Relaxed structures: Pm-3m Mg3NF3(100) on Pnnm FeAs2(101)

2 cells of Mg3NF3(100) on 1 of FeAs2(101), with [01-1] along [010]; the film is strained by +1.0% and +0.7% in the plane and −0.2% along its normal. The learned potential PET-MAD placed the film on the substrate, for up to three pairs of terminations. DFT then relaxed up to 6 Å on each side of the interface, with the rest of the substrate held and the rest of the film rigid, and the same atoms of each slab alone.

The strained slab of Pm-3m Mg3NF3(100) alone (30 F, 30 Mg and 10 N atoms), relaxed in r2SCAN+rVV10:
70
Lattice="5.9521 0 0 0 5.9724 0 0 0 33.6" pbc="T T F"
F 2.962 0.207 7.3
F 5.938 3.194 7.3
N 5.939 0.207 7.501
Mg 1.474 1.701 7.48
Mg 4.45 1.7 7.48
N 2.962 3.193 7.501
Mg 1.474 4.687 7.48
Mg 4.45 4.687 7.48
Mg 5.939 0.207 9.589
F 1.475 1.701 9.583
F 4.451 1.701 9.583
Mg 2.963 3.194 9.589
F 1.475 4.687 9.583
F 4.451 4.687 9.583
F 2.964 0.208 11.677
N 5.939 0.208 11.681
Mg 1.476 1.701 11.682
Mg 4.452 1.701 11.682
N 2.963 3.194 11.681
F 5.94 3.194 11.677
Mg 1.475 4.687 11.682
Mg 4.452 4.687 11.682
Mg 5.941 0.208 13.774
F 1.476 1.701 13.774
F 4.452 1.701 13.774
Mg 2.964 3.195 13.774
F 1.476 4.688 13.774
F 4.452 4.688 13.774
F 2.964 0.208 15.861
N 5.941 0.208 15.861
Mg 1.476 1.701 15.861
Mg 4.452 1.701 15.861
N 2.964 3.195 15.861
F 5.941 3.195 15.861
Mg 1.476 4.688 15.861
Mg 4.452 4.688 15.861
Mg 5.941 0.208 17.947
F 1.476 1.701 17.947
F 4.452 1.701 17.947
Mg 2.964 3.195 17.947
F 1.476 4.688 17.947
F 4.452 4.688 17.947
F 2.964 0.208 20.035
N 5.941 0.208 20.035
Mg 1.476 1.701 20.035
Mg 4.452 1.701 20.035
N 2.964 3.195 20.035
F 5.941 3.195 20.035
Mg 1.476 4.688 20.035
Mg 4.452 4.688 20.035
Mg 5.939 0.208 22.122
F 1.474 1.701 22.122
F 4.45 1.7 22.121
Mg 2.963 3.194 22.122
F 1.474 4.686 22.121
F 4.45 4.687 22.122
F 2.961 0.207 24.192
N 5.937 0.206 24.205
Mg 1.472 1.7 24.231
Mg 4.448 1.698 24.231
N 2.961 3.192 24.205
F 5.937 3.193 24.192
Mg 1.472 4.684 24.231
Mg 4.449 4.687 24.231
Mg 5.937 0.206 26.25
F 1.471 1.702 26.319
F 4.445 1.698 26.32
Mg 2.961 3.192 26.25
F 1.469 4.684 26.32
F 4.447 4.688 26.319

The interface (36 As, 30 F, 18 Fe, 30 Mg and 10 N atoms), relaxed in r2SCAN+rVV10:
124
Lattice="5.9521 0 0 0 5.9724 0 0 0 56" pbc="T T F"
As 0.867 1.219 6.818
As 2.109 4.206 6.812
Fe 2.918 2.101 7.242
Fe 0.061 5.087 7.24
As 5.118 2.955 7.388
As 3.812 5.944 7.388
As 2.159 2.828 9.255
As 0.819 5.809 9.256
Fe 2.988 0.652 9.688
Fe 5.941 3.637 9.69
As 5.124 1.507 10.093
As 3.806 4.496 10.094
As 2.158 1.445 11.73
As 0.818 4.431 11.73
Fe 0 2.266 12.179
Fe 2.976 5.252 12.179
As 5.134 0.1 12.628
As 3.794 3.087 12.628
As 2.158 0.072 14.243
As 0.818 3.058 14.243
Fe 0 0.893 14.692
Fe 2.976 3.879 14.692
As 3.794 1.714 15.14
As 5.134 4.7 15.14
As 0.818 1.685 16.756
As 2.158 4.671 16.756
Fe 2.976 2.506 17.205
Fe 0 5.492 17.205
As 3.794 0.341 17.654
As 5.134 3.327 17.654
As 0.818 0.312 19.269
As 2.158 3.298 19.269
Fe 2.976 1.133 19.718
Fe 0 4.119 19.718
As 5.134 1.954 20.166
As 3.794 4.94 20.166
As 2.158 1.925 21.782
As 0.818 4.911 21.782
Fe 0 2.746 22.231
Fe 2.976 5.732 22.231
As 5.134 0.581 22.679
As 3.794 3.567 22.679
As 2.154 0.533 24.302
As 0.832 3.521 24.307
Fe 0.022 1.379 24.744
Fe 2.971 4.372 24.75
As 3.805 2.182 25.14
As 5.139 5.174 25.166
As 0.867 2.104 26.93
As 2.164 5.079 26.941
Fe 3.071 2.949 27.163
Fe 5.918 5.94 27.194
As 5.132 3.798 27.548
As 3.862 0.852 27.562
F 0.474 0.421 30.121
F 3.433 0.418 30.165
Mg 1.932 1.933 30.217
F 0.465 3.389 30.2
F 3.403 3.41 30.191
Mg 4.94 4.901 30.223
Mg 0.469 0.424 32.256
Mg 3.441 0.428 32.266
N 1.951 1.912 32.276
F 4.929 1.918 32.283
Mg 0.465 3.409 32.268
Mg 3.437 3.412 32.256
F 1.953 4.905 32.291
N 4.931 4.909 32.272
F 0.467 0.427 34.36
F 3.447 0.429 34.361
Mg 1.956 1.919 34.363
F 0.468 3.414 34.359
F 3.445 3.414 34.356
Mg 4.932 4.909 34.362
Mg 0.468 0.428 36.452
Mg 3.444 0.428 36.452
N 1.956 1.921 36.452
F 4.932 1.921 36.452
Mg 0.468 3.414 36.452
Mg 3.444 3.414 36.452
F 1.956 4.907 36.452
N 4.932 4.907 36.452
F 0.468 0.428 38.539
F 3.444 0.428 38.539
Mg 1.956 1.921 38.539
F 0.468 3.414 38.539
F 3.444 3.414 38.539
Mg 4.932 4.907 38.539
Mg 0.468 0.428 40.626
Mg 3.444 0.428 40.626
N 1.956 1.921 40.626
F 4.932 1.921 40.626
Mg 0.468 3.414 40.626
Mg 3.444 3.414 40.626
F 1.956 4.907 40.626
N 4.932 4.907 40.626
F 0.468 0.428 42.713
F 3.444 0.428 42.713
Mg 1.956 1.921 42.713
F 0.468 3.414 42.713
F 3.444 3.414 42.713
Mg 4.932 4.907 42.713
Mg 0.468 0.427 44.806
Mg 3.444 0.428 44.806
N 1.956 1.92 44.799
F 4.932 1.921 44.795
Mg 0.468 3.414 44.806
Mg 3.444 3.413 44.806
F 1.956 4.907 44.795
N 4.932 4.906 44.799
F 0.465 0.426 46.893
F 3.441 0.424 46.892
Mg 1.951 1.919 46.899
F 0.465 3.41 46.892
F 3.441 3.412 46.893
Mg 4.927 4.905 46.899
Mg 0.463 0.426 49.017
Mg 3.438 0.426 49.016
N 1.951 1.918 48.987
Mg 0.462 3.412 49.016
Mg 3.439 3.413 49.017
N 4.927 4.905 48.987
F 4.928 1.918 49.21
F 1.952 4.904 49.21

The strained slab of Pm-3m Mg3NF3(100) alone (30 F, 30 Mg and 10 N atoms), relaxed in r2SCAN+rVV10:
70
Lattice="5.9521 0 0 0 5.9724 0 0 0 33.6" pbc="T T F"
F 0.502 0.455 7.262
F 3.479 0.454 7.262
F 0.502 3.441 7.262
F 3.479 3.441 7.262
Mg 1.991 1.948 7.359
Mg 4.967 4.934 7.358
Mg 0.503 0.455 9.37
Mg 3.479 0.455 9.37
N 1.991 1.948 9.39
F 4.967 1.948 9.395
Mg 0.503 3.441 9.37
Mg 3.479 3.441 9.37
F 1.991 4.934 9.395
N 4.967 4.934 9.39
F 0.504 0.456 11.469
F 3.48 0.455 11.469
Mg 1.992 1.948 11.476
F 0.504 3.441 11.469
F 3.48 3.441 11.469
Mg 4.968 4.934 11.476
Mg 0.505 0.456 13.564
Mg 3.481 0.456 13.564
N 1.993 1.949 13.564
F 4.969 1.949 13.564
Mg 0.505 3.442 13.564
Mg 3.481 3.442 13.564
F 1.993 4.935 13.564
N 4.969 4.935 13.564
F 0.505 0.456 15.65
F 3.481 0.456 15.65
Mg 1.993 1.949 15.65
F 0.505 3.442 15.65
F 3.481 3.442 15.65
Mg 4.969 4.935 15.65
Mg 0.505 0.456 17.738
Mg 3.481 0.456 17.738
N 1.993 1.949 17.738
F 4.969 1.949 17.738
Mg 0.505 3.442 17.738
Mg 3.481 3.442 17.738
F 1.993 4.935 17.738
N 4.969 4.935 17.738
F 0.505 0.456 19.824
F 3.481 0.456 19.824
Mg 1.993 1.949 19.824
F 0.505 3.442 19.824
F 3.481 3.442 19.824
Mg 4.969 4.935 19.824
Mg 0.504 0.455 21.918
Mg 3.481 0.456 21.918
N 1.993 1.948 21.911
F 4.968 1.949 21.907
Mg 0.505 3.442 21.918
Mg 3.481 3.441 21.918
F 1.993 4.935 21.907
N 4.969 4.934 21.911
F 0.502 0.454 24.004
F 3.478 0.452 24.004
Mg 1.988 1.947 24.011
F 0.502 3.438 24.004
F 3.478 3.44 24.004
Mg 4.964 4.933 24.011
Mg 0.499 0.454 26.129
Mg 3.475 0.453 26.128
N 1.988 1.946 26.098
Mg 0.499 3.44 26.128
Mg 3.476 3.44 26.129
N 4.964 4.932 26.098
F 4.965 1.946 26.321
F 1.988 4.932 26.321
